Relaxed surfaces of WZr15N16O9 (R3)

Miller indices refer to the conventional cell with roughly a = 14.4 Å, c = 8.8 Å. A slab's termination, or an adsorbate's site, needn't be the most stable one. Unless it was free, the lattice is the bulk crystal's, which may come from another functional.

A (0001) slab (64 N, 36 O, 4 W and 60 Zr atoms), relaxed in r2SCAN with the first 63 atoms held:
164
Lattice="14.3565 0 0 7.1783 12.4331 0 0 0 26.4743" pbc="T T F"
Zr 14.352 4.03 11.225
Zr 10.671 10.422 11.225
Zr 18.047 10.414 11.225
Zr 12.346 0.953 11.32
Zr 1.831 1.265 11.32
Zr 7.359 10.215 11.32
Zr 8.928 1.373 11.369
Zr 3.904 4.015 11.369
Zr 8.704 7.045 11.369
N 14.357 8.289 11.641
N 14.138 1.959 11.709
N 19.948 11.264 11.709
N 8.984 11.643 11.709
O 12.467 4.96 11.779
O 18.184 8.317 11.779
O 12.419 11.589 11.779
N 3.847 1.781 11.929
N 10.89 2.441 11.929
N 6.798 8.211 11.929
N 7.134 2.277 12.121
N 8.817 5.039 12.121
N 5.584 5.116 12.121
N 16.033 7.258 13.138
N 12.626 7.352 13.138
N 14.411 10.256 13.138
N 14.71 4.187 13.336
N 10.628 10.034 13.336
N 17.732 10.646 13.336
O 9.143 0.784 13.466
O 3.286 4.123 13.466
O 9.106 7.526 13.466
W 14.357 8.289 13.546
O 12.245 0.83 13.56
O 1.775 1.413 13.56
O 7.515 10.19 13.56
Zr 14.099 2.06 13.891
Zr 19.88 11.18 13.891
Zr 9.091 11.626 13.891
Zr 12.865 5.356 13.953
Zr 17.642 8.464 13.953
Zr 12.562 11.047 13.953
Zr 3.69 2.125 14.143
Zr 10.671 2.133 14.143
Zr 7.174 8.175 14.143
Zr 7.359 1.926 14.238
Zr 5.167 5.097 14.238
Zr 9.009 5.409 14.238
Zr 16.106 5.517 14.287
Zr 11.082 8.16 14.287
Zr 15.882 11.189 14.287
N 0 0 14.559
N 5.591 2.976 14.627
N 8.984 3.354 14.627
N 6.96 6.103 14.627
O 3.827 0.028 14.697
O 12.419 3.3 14.697
O 5.289 9.105 14.697
N 11.025 5.926 14.847
N 18.068 6.585 14.847
N 13.976 12.355 14.847
N 14.312 6.422 15.04
N 15.996 9.184 15.04
N 12.762 9.261 15.04
O 7.385 1.9 7.547
O 5.132 5.087 7.547
O 9.018 5.445 7.547
O 16.304 5.005 7.637
O 10.539 8.244 7.637
O 16.226 11.617 7.637
N 10.486 1.863 7.706
N 3.549 2.421 7.706
N 7.5 8.149 7.706
Zr 5.546 2.952 8.112
Zr 9.027 3.327 8.112
Zr 6.961 6.154 8.112
Zr 3.43 0.331 8.398
Zr 12.356 2.805 8.398
Zr 16.111 3.073 8.393
Zr 17.852 6.128 8.419
Zr 10.737 6.342 8.419
Zr 5.75 9.298 8.398
Zr 8.962 9.378 8.393
Zr 14.481 12.396 8.419
Zr 17.997 12.416 8.393
Zr 14.573 5.982 8.498
Zr 12.251 9.255 8.498
Zr 16.246 9.629 8.498
N 12.796 7.047 8.633
N 16.213 7.558 8.633
N 14.061 10.261 8.633
N 14.039 3.981 8.847
N 7.178 4.144 8.776
N 18.246 10.168 8.847
N 10.784 10.717 8.847
W 0 0 8.864
O 5.395 0.775 8.881
O 10.988 4.285 8.881
O 5.152 7.373 8.881
N 12.717 0.859 9.026
N 1.564 0.99 9.026
N 7.254 10.584 9.026
N 8.872 3.095 10.189
N 5.423 3.202 10.189
N 7.24 6.135 10.189
N 17.709 5.878 10.415
N 10.592 6.591 10.415
N 14.768 12.398 10.415
O 16.301 3.394 10.481
O 14.686 6.046 10.535
O 9.145 9.052 10.481
O 12.25 9.125 10.535
O 16.134 9.695 10.535
O 17.623 12.42 10.481
W 7.178 4.144 10.715
Zr 5.609 1.231 11.038
Zr 10.486 4.242 11.038
Zr 5.44 6.96 11.038
Zr 12.712 7.013 11.017
Zr 16.284 7.502 11.017
Zr 14.074 10.351 11.017
N 14.505 2.275 15.879
N 9.075 11.167 15.879
N 19.49 11.424 15.879
N 10.623 1.781 16.245
N 3.409 2.343 16.245
N 7.503 8.309 16.245
O 16.413 4.897 16.271
O 10.39 8.203 16.271
O 16.266 11.766 16.271
O 7.481 2.031 16.474
O 5.197 4.939 16.474
O 8.857 5.463 16.474
W 0 0 16.661
Zr 5.377 2.774 16.824
Zr 9.265 3.27 16.824
Zr 6.892 6.389 16.824
Zr 3.317 0 16.886
Zr 12.698 2.873 16.886
Zr 10.921 6.206 16.892
Zr 17.878 6.355 16.892
Zr 5.52 9.56 16.886
Zr 14.271 12.306 16.892
Zr 15.819 2.898 17.129
Zr 8.957 9.717 17.129
Zr 18.293 12.25 17.129
Zr 14.48 6.155 17.193
Zr 12.447 9.249 17.193
Zr 16.143 9.462 17.193
O 5.303 0.696 17.369
O 11.102 4.245 17.369
O 5.129 7.492 17.369
N 1.512 0.763 17.624
N 12.94 0.928 17.624
N 12.653 7.141 17.558
N 16.202 7.387 17.558
N 14.214 10.338 17.558
N 7.083 10.742 17.624
N 14.169 4.18 17.751
N 18.009 10.181 17.751
N 10.891 10.505 17.751
N 6.099 3.419 18.725
N 8.346 3.572 18.725
N 7.178 4.144 18.74
N 7.09 5.442 18.725

A (10-11) slab (32 N, 18 O, 2 W and 30 Zr atoms), relaxed in r2SCAN with the first 34 atoms held:
82
Lattice="8.7875 0 0 -2.94 8.281 0 0 0 28.2524" pbc="T T F"
N -2.249 6.508 11.443
Zr 5.887 1.947 11.532
O 1.96 5.852 11.47
Zr -0.135 6.207 11.537
Zr 8.659 0.13 11.729
O -0.791 2.285 11.755
O 5.409 4 11.805
Zr 2.784 7.259 13.019
N -0.688 4.878 13.13
N 3.744 5.303 13.1
N 2.275 3.316 13.192
O 0.559 7.426 13.197
Zr 5.909 5.499 13.275
N 1.073 0.859 13.381
Zr 3.141 1.338 13.403
N 5.404 1.189 13.482
Zr 0.251 3 13.594
O 4.859 7.465 13.575
W 3.111 4.406 14.658
N 5.103 4.226 14.864
Zr 0.209 5.993 14.89
N 2.363 6.254 14.918
O 7.787 1.925 15.032
O -1.976 6.371 15.13
Zr 0.047 0.059 15.212
N 3.46 2.135 15.32
Zr 5.601 2.255 15.339
N 0.854 4.052 15.364
Zr 5.578 5.314 16.68
N 0.451 7.073 16.703
N 1.038 1.091 16.8
N 4.827 7.448 16.848
Zr -0.18 2.919 16.882
Zr 2.743 6.918 16.86
N 1.987 0.237 7.568
N -0.462 2.009 7.745
O 1.591 5.731 7.762
Zr 6.22 1.749 7.913
O 4.06 2.445 7.877
W 0.183 0.14 8.217
Zr 2.914 4.235 8.19
Zr -0.258 6.587 8.213
N 3.92 8.113 8.188
N 6.366 6.476 8.367
Zr 2.883 1.297 9.261
N 6.429 2.927 9.536
N 1.937 3.277 9.605
N 3.94 5.244 9.575
Zr 2.766 7.116 9.638
Zr -0.186 2.853 9.651
O -0.511 4.985 9.792
N 0.598 7.591 9.753
N 0.712 0.798 9.876
Zr 6.046 5.081 9.895
O 3.746 1.938 11.227
N 3.596 8.194 11.18
Zr 3.237 4.122 11.474
N 3.506 4.879 16.843
O 5.355 0.836 16.97
N 6.54 3.45 16.998
Zr 3.098 0.878 17.061
N 0.654 4.089 18.416
O -2.095 6.047 18.427
O 7.855 1.756 18.612
N 3.647 2.329 18.609
Zr 0.305 0.085 18.718
Zr 0.041 6.109 18.798
Zr 5.762 1.961 18.905
Zr 2.832 4.244 18.897
O 2.199 6.443 18.852
O -0.482 8.184 18.96
Zr -0.049 3.161 20.152
O 6.531 3.369 20.188
Zr 2.913 1.407 20.334
N 4.036 5.097 20.336
Zr 6.153 5.428 20.314
N 5.183 7.414 20.336
N 5.06 0.645 20.36
N 0.811 1.242 20.456
Zr 3.275 7.072 20.538
O 2.085 3.318 20.647
N -0.532 5.404 20.611

A (01-12) slab (48 N, 27 O, 3 W and 45 Zr atoms), relaxed in r2SCAN with the first 49 atoms held:
123
Lattice="8.7875 0 0 0 14.3565 0 0 0 27.2892" pbc="T T F"
Zr 0.061 0.257 11.446
O 6.665 10.529 11.531
N 6.515 7.559 11.637
N 2.252 14.003 11.629
Zr 0.047 3.686 11.708
Zr 8.608 6.998 11.729
Zr 0.04 10.666 11.705
O 2.149 11.07 11.73
N 0.681 8.765 12.444
N 5.303 1.731 12.493
N 5.215 12.68 12.461
Zr 3.15 1.491 12.599
O 0.964 1.938 12.618
N 1.038 5.373 12.57
Zr 2.811 9.189 12.782
Zr 3.106 5.348 12.886
O 5.358 5.251 12.86
Zr 3.191 12.607 12.968
W 6.051 0 13.189
N 3.631 7.397 13.482
N 8.043 14.302 13.457
N 3.391 3.331 13.631
N 7.767 3.729 13.571
Zr 6.081 11.071 13.631
Zr 5.745 7.183 13.714
Zr 5.683 3.275 13.845
O 7.84 6.842 13.833
N 8.344 10.981 13.774
N 4.013 10.645 13.85
N 3.795 0.044 13.978
Zr 8.518 1.794 14.489
Zr 8.664 8.833 14.475
O 6.439 9.068 14.546
Zr 0.297 5.266 14.623
O 1.94 12.392 14.75
N 6.472 1.595 14.92
O 1.952 9.289 14.854
N 6.4 12.717 14.895
Zr 8.541 12.831 14.851
O 2.501 5.403 15.048
N 0.837 7.178 15.52
Zr 3.001 7.436 15.575
O 0.817 3.351 15.66
N 0.668 0.381 15.766
Zr 2.98 3.488 15.834
N 5.192 6.825 15.758
Zr 2.987 10.864 15.837
O 5.089 3.892 15.859
Zr 2.76 14.176 15.858
N 4.983 1.597 6.669
N 8.63 6.886 7.383
Zr 5.795 0.038 7.537
Zr 6.068 3.081 7.544
O 8.084 3.683 7.606
Zr 6.083 10.757 7.797
N 7.131 12.462 7.97
N 2.595 5.605 8.269
N 2.52 8.67 8.28
Zr 0.322 8.462 8.446
N 6.864 1.402 8.459
Zr 0.393 5.462 8.576
O 6.981 9.199 8.601
Zr 0.02 2.166 8.845
O 2.396 12.427 8.83
Zr 0.282 12.403 8.871
N 0.791 0.269 9.262
W 3.083 7.145 9.263
N 4.996 7.099 9.253
N 4.899 10.995 9.339
N 5.349 3.67 9.38
O 4.876 14.073 9.353
Zr 3.199 4.013 9.535
N 0.598 10.489 9.468
Zr 2.748 10.375 9.607
Zr 2.761 14.256 9.719
N 1.206 3.508 9.799
N 0.933 7.116 9.901
Zr 5.616 8.854 10.299
Zr 5.683 1.624 10.37
O 3.541 1.807 10.42
O 7.737 5.16 10.552
Zr 6.123 12.423 10.574
O 7.872 2.098 10.71
Zr 5.697 5.699 10.685
N 3.532 5.494 10.81
N 3.577 8.842 10.791
O 8.346 12.578 10.779
N 6.671 14.329 11.294
N 8.062 5.375 16.434
N 8.238 9.189 16.422
N 3.525 1.562 16.605
Zr 6.12 8.78 16.687
O 3.973 9.277 16.677
N 3.962 12.6 16.731
O 8.295 12.531 16.958
Zr 5.782 2.061 17.077
Zr 6.084 5.493 17.225
Zr 6.05 12.539 17.167
W 0.153 7.208 17.532
N 1.846 10.937 17.564
Zr 8.744 0.19 17.65
Zr 0.189 3.962 17.707
N 2.67 7.229 17.671
N 6.394 10.62 17.697
N 6.985 3.448 17.801
N 6.638 0.267 17.925
N 2.502 3.8 17.861
N 7.054 7.337 17.853
Zr 8.526 10.424 17.851
O 1.895 13.933 17.942
Zr 2.589 9.266 18.541
Zr 2.767 1.621 18.558
O 0.666 1.885 18.554
N 0.617 5.766 18.713
O 4.816 5.5 18.802
Zr 2.839 5.605 18.768
N 0.625 8.723 18.794
Zr 3.237 12.426 18.803
O 4.795 2.058 18.984
O 5.287 12.702 19.167
Zr 5.343 0.263 19.757
O 3.277 10.675 19.796
N 3.425 0.019 19.896

A (10-10) slab (48 N, 27 O, 3 W and 45 Zr atoms), relaxed in r2SCAN with the first 42 atoms held:
123
Lattice="8.7547 0 0 0 14.3565 0 0 0 28.2063" pbc="T T F"
Zr 8.646 10.464 11.777
O 5.24 1.964 12.386
O 5.334 5.067 12.432
O 0.635 12.467 12.418
N 0.977 8.817 12.497
Zr 3.094 5.167 12.555
N 0.977 5.584 12.574
Zr 2.81 12.865 12.813
Zr 3.094 9.009 12.867
Zr 3.143 1.749 12.975
O 5.334 8.953 13.015
N 8.029 3.449 13.347
N 3.703 11.025 13.383
Zr 6.013 0.18 13.528
O 8.253 0.336 13.503
N 3.483 6.96 13.561
N 7.83 7.233 13.569
Zr 5.918 3.493 13.735
Zr 5.666 6.921 13.661
Zr 5.918 10.869 13.727
N 3.896 14.312 13.879
N 3.703 3.712 14.043
N 8.029 10.554 13.959
Zr 8.646 5.384 14.36
Zr 0.225 8.704 14.502
Zr 8.584 12.702 14.493
N 6.401 12.769 14.577
N 1.994 1.677 14.715
N 1.994 12.626 14.809
Zr 8.584 1.912 14.939
O 6.471 5.24 14.902
N 6.401 1.806 14.956
O 2.322 9.106 14.983
Zr 2.999 7.174 15.632
Zr 3.143 11.082 15.617
N 0.497 0 15.746
W 2.402 0 15.746
N 0.785 6.798 15.668
O 5.24 10.464 15.725
O 0.635 3.827 15.774
N 5.111 7.532 15.789
Zr 2.81 3.286 15.921
N 8.331 7.305 7.655
N 7.211 1.803 8.236
O 2.36 9.024 8.329
O 2.32 12.427 8.274
Zr 0.143 12.259 8.669
Zr 0.275 1.863 8.843
Zr 0.027 5.731 8.787
Zr 0.278 8.722 8.772
O 2.531 1.645 8.879
N 6.986 11.418 8.878
N 1.008 3.893 9.124
N 5.894 10.682 9.168
O 5.118 7.315 9.307
Zr 2.906 10.785 9.386
N 0.454 14.075 9.449
N 4.873 14.339 9.392
Zr 3.122 7.539 9.611
Zr 2.843 14.119 9.604
Zr 3.02 3.508 9.692
N 5.106 3.537 9.683
Zr 6.078 1.659 9.831
N 0.995 7.144 9.967
N 0.988 10.885 9.969
Zr 5.723 12.671 10.229
Zr 5.516 5.506 10.353
N 3.381 5.572 10.506
N 7.765 5.394 10.572
N 7.885 8.873 10.57
Zr 5.762 9.07 10.742
O 8.251 1.972 10.789
N 3.574 9.139 10.792
O 3.614 12.289 10.765
Zr 0.197 3.925 11.481
Zr 8.73 14.318 11.466
N 2.224 0.307 11.643
O 2.3 3.235 11.611
N 6.354 7.185 11.582
W 8.247 7.205 11.578
N 6.65 13.932 11.575
O 6.487 10.943 11.716
O 8.115 9.186 16.548
O 3.519 5.29 16.641
O 8.175 12.244 16.552
N 3.942 1.654 16.695
Zr 5.943 12.368 16.662
N 3.865 12.813 16.708
Zr 5.718 5.712 16.945
Zr 6.082 1.748 16.966
Zr 6.073 8.885 17.102
O 8.25 1.746 17.171
N 6.537 3.763 17.527
N 2.142 10.649 17.468
O 2.458 7.586 17.647
Zr 8.631 14.004 17.635
N 1.965 0.118 17.711
Zr 0.191 7.38 17.685
N 6.845 7.073 17.9
N 6.456 14.132 17.909
Zr 0.032 10.671 17.975
Zr 0.199 3.679 18.056
N 6.498 10.927 18.175
N 2.271 3.347 18.289
N 0.695 5.586 18.54
Zr 2.714 12.559 18.532
Zr 3.213 1.499 18.587
Zr 2.713 5.558 18.623
N 4.939 8.866 18.918
O 0.621 12.492 18.922
Zr 2.586 9.178 18.993
N 0.561 9.048 19.098
N 4.963 5.333 19.198
O 5.232 1.924 19.433
Zr 6.168 3.705 19.502
W 4.915 7.172 19.716
N 3.78 13.985 19.67
O 8.051 3.312 19.837
O 3.522 11.002 19.812
Zr 5.516 10.749 19.892
Zr 5.671 14.161 19.856
N 3.199 7.179 20.167
O 6.129 12.446 20.76
